Relaxed point defects in BaSn3O4 (P-62c)

Each is one defect in a periodic cell, named by the atoms that it adds and removes. Nearby atoms may have rearranged, and its site needn't be the most stable one. Unless it was free, the lattice is the bulk crystal's, which may come from another functional.

One interstitial B atom (BBa6O24Sn18, atomic moments summing to 0.5 μB), loosely relaxed in r2SCAN:
49
Lattice="7.7079 0 -6.0686 -3.8539 6.6752 -6.0686 3.8539 6.6752 6.0686" pbc="T T T"
Sn 1.95 5.274 -7.726
Sn 5.881 5.527 -7.695
Sn 3.782 8.98 -7.621
O 6.272 2.619 -6.094
O 2.426 4.08 -6.111
O 6.608 6.645 -6.089
O -0.871 6.738 -6.093
O 2.367 9.156 -6.119
Sn 7.303 12.347 -5.296
O 5.794 9.375 -5.227
Sn 5.233 7.263 -4.672
Sn 5.798 1.322 -4.583
O 3.882 2.163 -4.573
Sn 3.799 4.299 -4.579
Ba 0.019 4.491 -4.592
Ba 7.776 4.57 -4.594
Sn -1.854 7.815 -4.578
O -0.007 8.976 -4.575
Ba 3.724 11.086 -4.602
Sn 1.815 7.869 -4.547
B 6.621 9.72 -4.181
O 7.91 9.272 -4.138
O 6.229 2.586 -3.06
O 2.42 4.143 -3.051
O -0.931 6.712 -3.065
O 6.557 6.698 -3.14
O 2.344 9.224 -3.062
O 6.039 10.309 -3.037
Sn 9.522 5.685 -1.673
Sn 1.944 5.526 -1.556
Ba 3.85 2.257 -1.487
Sn 0.048 2.357 -1.49
O 0.062 4.51 -1.503
O 7.733 4.456 -1.488
Sn 5.857 5.574 -1.541
Ba 7.775 8.827 -1.5
Sn 3.69 8.939 -1.512
O 3.865 11.099 -1.498
Sn 2.083 12.285 -1.514
Ba -0.126 8.941 -1.387
O 2.43 4.256 0.009
O 6.776 6.672 -0.042
O 2.292 9.3 -0.02
Sn 3.816 4.41 1.548
Sn 5.883 7.726 1.509
Sn 1.859 8.01 1.554
O 6.84 6.665 3.013
O 2.647 9.247 2.991
O 2.465 4.199 3.112

One interstitial B atom (BBa6O24Sn18, charge +2, atomic moments summing to 0.5 μB), loosely relaxed in r2SCAN:
49
Lattice="7.7079 0 -6.0686 -3.8539 6.6752 -6.0686 3.8539 6.6752 6.0686" pbc="T T T"
Sn 1.862 5.466 -7.776
Sn 5.89 5.476 -7.689
Sn 3.713 9.034 -7.575
O 2.559 4.249 -6.237
O 6.211 2.606 -6.143
O 6.672 6.564 -6.092
O -0.893 6.752 -6.066
O 2.285 9.251 -6.07
O 5.925 10.789 -5.758
Sn 5.754 1.247 -4.595
O 3.857 2.264 -4.616
Sn 3.938 4.363 -4.647
Ba 0.489 4.788 -4.572
Sn 5.529 7.395 -4.603
O 7.289 9.24 -4.56
Ba 3.458 11.296 -4.554
Ba 7.721 4.47 -4.518
Sn -1.864 7.77 -4.542
Sn 1.86 7.967 -4.524
B 6.341 10.305 -4.548
O -0.063 8.879 -4.448
O 5.889 10.702 -3.31
O 6.207 2.599 -3.064
O 2.6 4.294 -3.043
O -0.935 6.672 -3.045
O 6.629 6.658 -3.046
O 2.307 9.263 -2.973
O 0.044 4.42 -1.689
Sn -0.108 2.309 -1.567
Ba 3.832 2.261 -1.545
Sn 5.742 5.6 -1.492
Ba -0.113 8.764 -1.478
Ba 7.615 8.781 -1.548
Sn 3.715 9.047 -1.496
O 7.606 4.508 -1.447
Sn 9.513 5.431 -1.403
Sn 1.961 5.456 -1.428
O 3.803 11.177 -1.425
Sn 1.959 12.339 -1.431
O 6.56 6.787 0.004
O 2.357 4.078 0.057
O 2.247 9.042 0.113
Sn 2.482 7.367 1.472
Sn 5.764 7.942 1.54
Sn 1.339 10.362 1.511
Sn 3.73 4.309 1.632
O 2.28 9.02 2.881
O 6.588 6.761 3.047
O 2.343 4.079 3.198

One interstitial Fe atom (Ba6FeO24Sn18, charge +2, atomic moments summing to 3.8 μB), loosely relaxed in r2SCAN:
49
Lattice="7.7079 0 -6.0686 -3.8539 6.6752 -6.0686 3.8539 6.6752 6.0686" pbc="T T T"
Sn 1.885 5.485 -7.59
Sn 5.874 5.57 -7.584
Sn 3.806 8.967 -7.601
O 6.098 2.819 -6.074
O 2.395 4.15 -6.088
Fe -3.777 6.651 -6.08
O -0.746 6.651 -6.073
O 6.777 6.668 -6.073
O 2.407 9.197 -6.086
O 6.128 10.576 -6.097
Sn 5.774 1.38 -4.63
Sn 3.789 4.41 -4.562
Sn -1.693 7.705 -4.572
Sn 5.855 7.758 -4.559
Sn 1.93 7.863 -4.565
Sn 7.494 10.988 -4.606
O 3.868 2.222 -4.52
Ba 0.077 4.402 -4.527
Ba 7.718 4.558 -4.525
O 0.002 8.895 -4.532
O 7.716 8.917 -4.518
Ba 3.777 11.078 -4.545
O 6.272 2.565 -3.059
O 6.202 10.823 -3.054
O 2.419 4.115 -3.021
O -0.899 6.642 -3.047
O 6.795 6.705 -3.028
O 2.37 9.2 -3.034
Ba 3.926 2.262 -1.55
Ba 7.624 8.943 -1.552
Sn -0.211 2.372 -1.452
O 0.028 4.442 -1.546
O 7.703 4.469 -1.543
Sn 9.604 5.315 -1.479
Sn 1.934 5.442 -1.508
Sn 5.885 5.63 -1.51
Ba 0.022 8.806 -1.539
Sn 3.749 8.944 -1.51
O 3.838 11.098 -1.543
Sn 2.148 12.299 -1.515
O 2.39 4.09 0.003
O 6.833 6.682 0.009
O 2.363 9.237 0.009
Sn 3.775 4.365 1.514
Sn 5.908 7.763 1.511
Sn 1.896 7.901 1.52
O 2.381 4.106 3.029
O 6.823 6.661 3.019
O 2.384 9.231 3.036

One interstitial Fe atom (Ba6FeO24Sn18, charge +4, atomic moments summing to 3.8 μB), loosely relaxed in r2SCAN:
49
Lattice="7.7079 0 -6.0686 -3.8539 6.6752 -6.0686 3.8539 6.6752 6.0686" pbc="T T T"
Sn 3.989 9.105 -7.758
Sn 5.963 5.741 -7.668
Sn 1.877 5.465 -7.585
O 2.327 4.128 -6.066
O 6.847 6.815 -6.144
O 6.253 10.82 -6.066
O 6.251 2.648 -6.048
O 2.83 8.91 -6.031
O -0.771 6.827 -5.93
Sn 3.67 4.486 -4.566
Ba 7.673 4.564 -4.589
Sn 0.824 7.276 -4.575
Sn 6.033 7.807 -4.559
Sn -2.072 7.938 -4.567
Fe 3.327 8.005 -4.553
O -0.17 9.04 -4.58
Sn 5.773 1.333 -4.527
O 3.901 2.375 -4.513
Ba -0.083 4.154 -4.502
O 7.738 8.963 -4.547
Sn 7.584 11.105 -4.525
Ba 3.869 11.282 -4.547
O -0.771 6.849 -3.197
O 2.756 8.971 -3.126
O 6.298 2.658 -3.022
O 2.364 4.172 -3.026
O 6.845 6.742 -3.039
O 6.204 10.813 -3.037
Ba 3.947 2.424 -1.565
O -0.031 4.522 -1.582
Sn -0.05 2.335 -1.451
Sn 1.87 5.528 -1.538
Sn 9.603 5.534 -1.471
Sn 5.92 5.71 -1.484
Ba 7.763 8.951 -1.489
Ba 0.139 9.071 -1.487
O 3.827 11.148 -1.489
Sn 2.126 12.405 -1.463
O 7.711 4.541 -1.424
Sn 3.964 8.98 -1.405
O 2.337 4.23 -0.002
O 6.817 6.78 0.04
O 2.442 9.108 0
Sn 3.691 4.523 1.522
Sn 1.893 7.803 1.537
Sn 5.941 7.867 1.568
O 2.334 4.227 3.048
O 6.871 6.802 3.103
O 2.422 9.1 3.066

One interstitial Fe atom (Ba6FeO24Sn18, atomic moments summing to 2.1 μB), relaxed in r2SCAN:
49
Lattice="7.7079 0 -6.0686 -3.8539 6.6752 -6.0686 3.8539 6.6752 6.0686" pbc="T T T"
Fe 3.858 6.677 -12.127
Sn 1.84 5.477 -7.598
Sn 5.9 5.528 -7.599
Sn 3.828 9.016 -7.601
O 6.051 2.921 -6.079
O 2.385 4.138 -6.089
O -0.494 6.645 -6.074
O 6.791 6.656 -6.084
O 2.402 9.216 -6.088
O 6.011 10.456 -6.078
Sn 5.865 1.388 -4.669
Sn -1.724 7.578 -4.663
Sn 7.426 11.059 -4.665
Sn 3.811 4.4 -4.581
Sn 5.859 7.776 -4.583
Sn 1.905 7.852 -4.586
O 3.896 2.228 -4.516
Ba 0.072 4.351 -4.511
Ba 7.763 4.559 -4.51
O -0.013 8.869 -4.527
O 7.699 8.931 -4.528
Ba 3.732 11.117 -4.51
O 6.287 2.611 -3.066
O -0.869 6.601 -3.063
O 6.16 10.799 -3.059
O 2.441 4.111 -3.031
O 6.798 6.727 -3.039
O 2.345 9.186 -3.039
Ba 3.95 2.274 -1.568
O 0.046 4.407 -1.554
O 7.721 4.505 -1.554
Ba -0.002 8.8 -1.567
Ba 7.632 8.954 -1.571
O 3.796 11.1 -1.552
Sn 1.922 5.424 -1.518
Sn 5.908 5.635 -1.523
Sn 3.734 8.967 -1.522
Sn -0.233 2.284 -1.401
Sn 9.698 5.33 -1.4
Sn 2.101 12.41 -1.4
O 2.411 4.107 0.004
O 6.802 6.699 0.014
O 2.362 9.21 0.01
Sn 3.786 4.324 1.533
Sn 5.93 7.794 1.535
Sn 1.858 7.905 1.532
O 6.807 6.687 3.049
O 2.371 9.222 3.046
O 2.4 4.107 3.054

One interstitial Fe atom (Ba6FeO24Sn18, charge -2, atomic moments summing to 2.1 μB), loosely relaxed in r2SCAN:
49
Lattice="7.7079 0 -6.0686 -3.8539 6.6752 -6.0686 3.8539 6.6752 6.0686" pbc="T T T"
Sn 1.872 5.475 -7.608
Sn 5.9 5.515 -7.587
Sn 3.83 8.999 -7.6
O 6.087 2.832 -6.085
O 2.38 4.124 -6.097
O 6.797 6.64 -6.074
O -0.497 6.694 -6.052
O 2.38 9.217 -6.096
O 6.011 10.536 -6.095
Fe -3.785 6.637 -6.034
Sn 5.852 1.287 -4.664
Sn 7.479 11.054 -4.682
O 3.844 2.237 -4.551
Sn 3.81 4.377 -4.601
Sn -1.797 7.64 -4.63
Sn 5.833 7.764 -4.6
Sn 1.889 7.864 -4.586
Ba 0.04 4.368 -4.497
Ba 7.803 4.525 -4.47
O 0.037 8.926 -4.52
O 7.677 8.882 -4.543
Ba 3.761 11.133 -4.533
O 6.278 2.545 -3.074
O -0.889 6.605 -3.053
O 6.184 10.798 -3.072
O 2.438 4.148 -3.038
O 6.714 6.695 -3.042
O 2.384 9.19 -3.038
Ba 3.924 2.26 -1.573
O 7.659 4.446 -1.556
Ba -0.032 8.853 -1.587
Ba 7.643 8.901 -1.579
O 0.045 4.427 -1.536
Sn 1.91 5.456 -1.514
Sn 5.874 5.582 -1.513
Sn 3.756 8.972 -1.509
O 3.843 11.105 -1.524
Sn -0.161 2.238 -1.415
Sn 9.707 5.501 -1.42
Sn 2.106 12.403 -1.375
O 2.42 4.147 0.009
O 6.741 6.696 0.008
O 2.352 9.203 0.004
Sn 3.828 4.376 1.52
Sn 5.883 7.799 1.542
Sn 1.855 7.87 1.53
O 6.79 6.691 3.048
O 2.386 9.186 3.044
O 2.474 4.202 3.068

One interstitial Fe atom (Ba6FeO24Sn18, charge -4), loosely relaxed in r2SCAN:
49
Lattice="7.7079 0 -6.0686 -3.8539 6.6752 -6.0686 3.8539 6.6752 6.0686" pbc="T T T"
Fe 3.868 6.682 -12.108
Sn 1.855 5.485 -7.61
Sn 5.898 5.519 -7.601
Sn 3.824 9.003 -7.607
O 6.071 2.832 -6.084
O 2.389 4.15 -6.095
O -0.58 6.675 -6.068
O 6.789 6.655 -6.086
O 2.376 9.221 -6.102
O 6.087 10.523 -6.078
Sn 5.901 1.199 -4.687
Sn -1.911 7.626 -4.654
Sn 7.574 11.19 -4.681
Sn 3.808 4.375 -4.595
Sn 5.876 7.788 -4.597
Sn 1.874 7.87 -4.602
O 3.796 2.27 -4.539
Ba -0.019 4.373 -4.506
Ba 7.791 4.461 -4.498
O 7.705 8.842 -4.527
O 0.054 8.938 -4.522
Ba 3.816 11.184 -4.506
O 6.289 2.531 -3.082
O -0.912 6.614 -3.073
O 2.439 9.163 -3.059
O 6.238 10.839 -3.075
O 2.419 4.181 -3.042
O 6.739 6.664 -3.05
Ba 3.879 2.211 -1.588
Ba -0.012 8.885 -1.59
Ba 7.704 8.919 -1.582
O 7.676 4.447 -1.517
O 0.025 4.467 -1.514
Sn 1.878 5.469 -1.514
Sn 5.887 5.573 -1.514
Sn 3.802 8.979 -1.518
O 3.879 11.089 -1.526
Sn -0.117 2.132 -1.379
Sn 9.776 5.513 -1.366
Sn 1.918 12.393 -1.364
O 2.422 4.17 0.008
O 6.726 6.709 0.001
O 2.392 9.144 -0.003
Sn 3.832 4.379 1.525
Sn 1.859 7.836 1.534
Sn 5.857 7.822 1.536
O 2.474 4.213 3.073
O 6.695 6.692 3.058
O 2.418 9.122 3.057

One interstitial Fe atom (Ba6FeO24Sn18, charge -3, atomic moments summing to 1.5 μB), loosely relaxed in r2SCAN:
49
Lattice="7.7079 0 -6.0686 -3.8539 6.6752 -6.0686 3.8539 6.6752 6.0686" pbc="T T T"
Sn 1.871 5.474 -7.599
Sn 5.896 5.519 -7.606
Sn 3.813 8.988 -7.608
O 6.077 2.921 -6.089
O 2.403 4.134 -6.094
O 6.785 6.637 -6.081
O -0.638 6.669 -6.065
O 2.386 9.225 -6.094
O 6.078 10.467 -6.081
Sn 5.833 1.344 -4.692
Sn 7.557 11.143 -4.676
Sn 3.814 4.396 -4.596
Sn -1.879 7.661 -4.629
Sn 5.869 7.764 -4.589
Sn 1.875 7.87 -4.598
O 3.825 2.26 -4.545
Ba 0.005 4.379 -4.503
Ba 7.79 4.503 -4.511
O 7.701 8.822 -4.527
O 0.041 8.935 -4.546
Ba 3.835 11.134 -4.509
O 6.255 2.567 -3.064
O -0.912 6.638 -3.065
O 6.233 10.827 -3.067
O 2.442 4.169 -3.039
O 6.745 6.667 -3.032
O 2.426 9.161 -3.049
Ba 3.871 2.238 -1.551
O 0.039 4.478 -1.56
Ba 0.001 8.849 -1.571
Ba 7.698 8.928 -1.597
O 7.683 4.441 -1.532
Sn 1.898 5.477 -1.526
Sn 5.887 5.577 -1.503
Sn 3.801 8.964 -1.512
O 3.88 11.087 -1.512
Sn -0.13 2.186 -1.399
Sn 9.721 5.422 -1.368
Sn 1.986 12.347 -1.409
O 2.422 4.184 0.012
O 6.766 6.692 0.007
Fe 11.447 6.698 0.04
O 2.391 9.149 0.001
Sn 3.837 4.386 1.526
Sn 1.869 7.833 1.531
Sn 5.877 7.793 1.537
O 6.772 6.685 3.048
O 2.42 9.139 3.042
O 2.471 4.193 3.07

One interstitial Fe atom (Ba6FeO24Sn18, charge -1, atomic moments summing to 2.7 μB), relaxed in r2SCAN:
49
Lattice="7.7079 0 -6.0686 -3.8539 6.6752 -6.0686 3.8539 6.6752 6.0686" pbc="T T T"
Sn 1.853 5.481 -7.601
Sn 5.897 5.526 -7.6
Sn 3.826 9.007 -7.601
O 6.066 2.878 -6.081
O 2.381 4.138 -6.09
Fe -3.844 6.673 -6.057
O -0.529 6.658 -6.07
O 6.794 6.652 -6.085
O 2.391 9.227 -6.092
O 6.035 10.486 -6.079
Sn 5.846 1.336 -4.662
Sn 7.477 11.065 -4.662
Sn 3.808 4.397 -4.591
Sn -1.754 7.614 -4.648
Sn 5.857 7.773 -4.592
Sn 1.902 7.858 -4.593
O 3.863 2.247 -4.531
Ba 0.047 4.361 -4.508
Ba 7.766 4.529 -4.505
O 0.01 8.89 -4.528
O 7.693 8.902 -4.535
Ba 3.757 11.134 -4.509
O 6.289 2.589 -3.072
O -0.873 6.604 -3.064
O 6.181 10.808 -3.064
O 2.434 4.136 -3.036
O 6.774 6.707 -3.041
O 2.375 9.177 -3.043
Ba 3.928 2.267 -1.574
Ba 0 8.822 -1.572
Ba 7.646 8.94 -1.573
O 0.038 4.425 -1.54
O 7.708 4.485 -1.542
Sn 1.911 5.438 -1.514
Sn 5.898 5.616 -1.516
Sn 3.757 8.97 -1.518
O 3.824 11.103 -1.54
Sn -0.191 2.261 -1.406
Sn 9.694 5.377 -1.401
Sn 2.073 12.388 -1.4
O 2.411 4.123 0.008
O 6.781 6.703 0.01
O 2.367 9.193 0.006
Sn 3.799 4.346 1.531
Sn 5.905 7.799 1.537
Sn 1.859 7.884 1.533
O 2.378 9.196 3.05
O 2.423 4.136 3.061
O 6.786 6.693 3.053

One interstitial Fe atom (Ba6FeO24Sn18, charge +1, atomic moments summing to 2.9 μB), loosely relaxed in r2SCAN:
49
Lattice="7.7079 0 -6.0686 -3.8539 6.6752 -6.0686 3.8539 6.6752 6.0686" pbc="T T T"
Sn 1.871 5.485 -7.602
Sn 5.879 5.552 -7.601
Sn 3.816 8.986 -7.602
O 6.061 2.888 -6.082
O 2.392 4.154 -6.089
O -0.518 6.649 -6.077
Fe -3.85 6.677 -6.061
O 6.777 6.659 -6.084
O 2.408 9.205 -6.087
O 6.032 10.468 -6.084
Sn 5.794 1.411 -4.646
Sn 3.796 4.424 -4.574
Sn -1.667 7.624 -4.647
Sn 1.932 7.85 -4.577
Sn 5.843 7.754 -4.575
Sn 7.441 10.983 -4.648
O 3.87 2.244 -4.514
Ba 0.087 4.365 -4.514
Ba 7.743 4.566 -4.515
O 0.012 8.884 -4.525
O 7.7 8.9 -4.522
Ba 3.738 11.098 -4.514
O 6.276 2.603 -3.063
O -0.876 6.615 -3.061
O 6.176 10.799 -3.059
O 2.432 4.129 -3.024
O 6.785 6.711 -3.03
O 2.364 9.186 -3.034
Ba 3.947 2.285 -1.563
O 0.036 4.439 -1.555
O 7.699 4.481 -1.553
Ba 0.015 8.792 -1.566
Ba 7.617 8.949 -1.565
O 3.831 11.093 -1.556
Sn 1.929 5.443 -1.507
Sn 5.888 5.633 -1.509
Sn 3.744 8.951 -1.513
Sn -0.23 2.358 -1.434
Sn 9.635 5.291 -1.427
Sn 2.166 12.37 -1.43
O 2.404 4.105 0.007
O 6.811 6.695 0.017
O 2.362 9.22 0.01
Sn 3.783 4.343 1.531
Sn 5.915 7.784 1.53
Sn 1.877 7.9 1.526
O 2.39 4.098 3.045
O 6.817 6.687 3.04
O 2.366 9.235 3.036

One interstitial Fe atom (Ba6FeO24Sn18, charge +3, atomic moments summing to 2.9 μB), loosely relaxed in r2SCAN:
49
Lattice="7.7079 0 -6.0686 -3.8539 6.6752 -6.0686 3.8539 6.6752 6.0686" pbc="T T T"
Sn 1.875 5.49 -7.575
Sn 5.893 5.568 -7.603
Sn 3.823 8.972 -7.593
O 6.082 2.819 -6.086
O 2.392 4.139 -6.091
O -0.647 6.667 -6.061
O 6.767 6.668 -6.084
O 2.415 9.194 -6.089
O 6.115 10.634 -6.098
Sn 5.792 1.379 -4.648
Sn 3.792 4.403 -4.571
Sn -1.671 7.688 -4.588
Sn 5.843 7.753 -4.568
Sn 1.933 7.857 -4.566
Sn 7.458 10.99 -4.603
O 3.884 2.201 -4.518
Ba 0.098 4.369 -4.513
Ba 7.711 4.566 -4.535
O 0.002 8.904 -4.509
O 7.713 8.947 -4.518
Ba 3.739 11.079 -4.533
O 6.303 2.529 -3.072
O -0.877 6.635 -3.052
O 6.186 10.837 -3.059
O 2.437 4.11 -3.027
O 6.79 6.718 -3.036
O 2.359 9.194 -3.028
Ba 3.961 2.286 -1.556
O 7.686 4.478 -1.562
Ba 7.607 8.942 -1.56
O 0.041 4.415 -1.549
Sn 9.565 5.342 -1.507
Sn 1.944 5.43 -1.507
Sn 5.881 5.65 -1.512
Ba 0.026 8.813 -1.543
Sn 3.736 8.943 -1.508
O 3.81 11.109 -1.534
Sn 2.176 12.366 -1.46
Sn -0.221 2.351 -1.436
O 2.392 4.075 0.002
O 6.831 6.679 0.014
O 2.365 9.231 0.018
Fe 0.03 13.283 -0.005
Sn 3.753 4.362 1.52
Sn 5.914 7.768 1.513
Sn 1.891 7.889 1.508
O 2.362 4.114 3.03
O 6.809 6.671 3.038
O 2.406 9.188 3.039
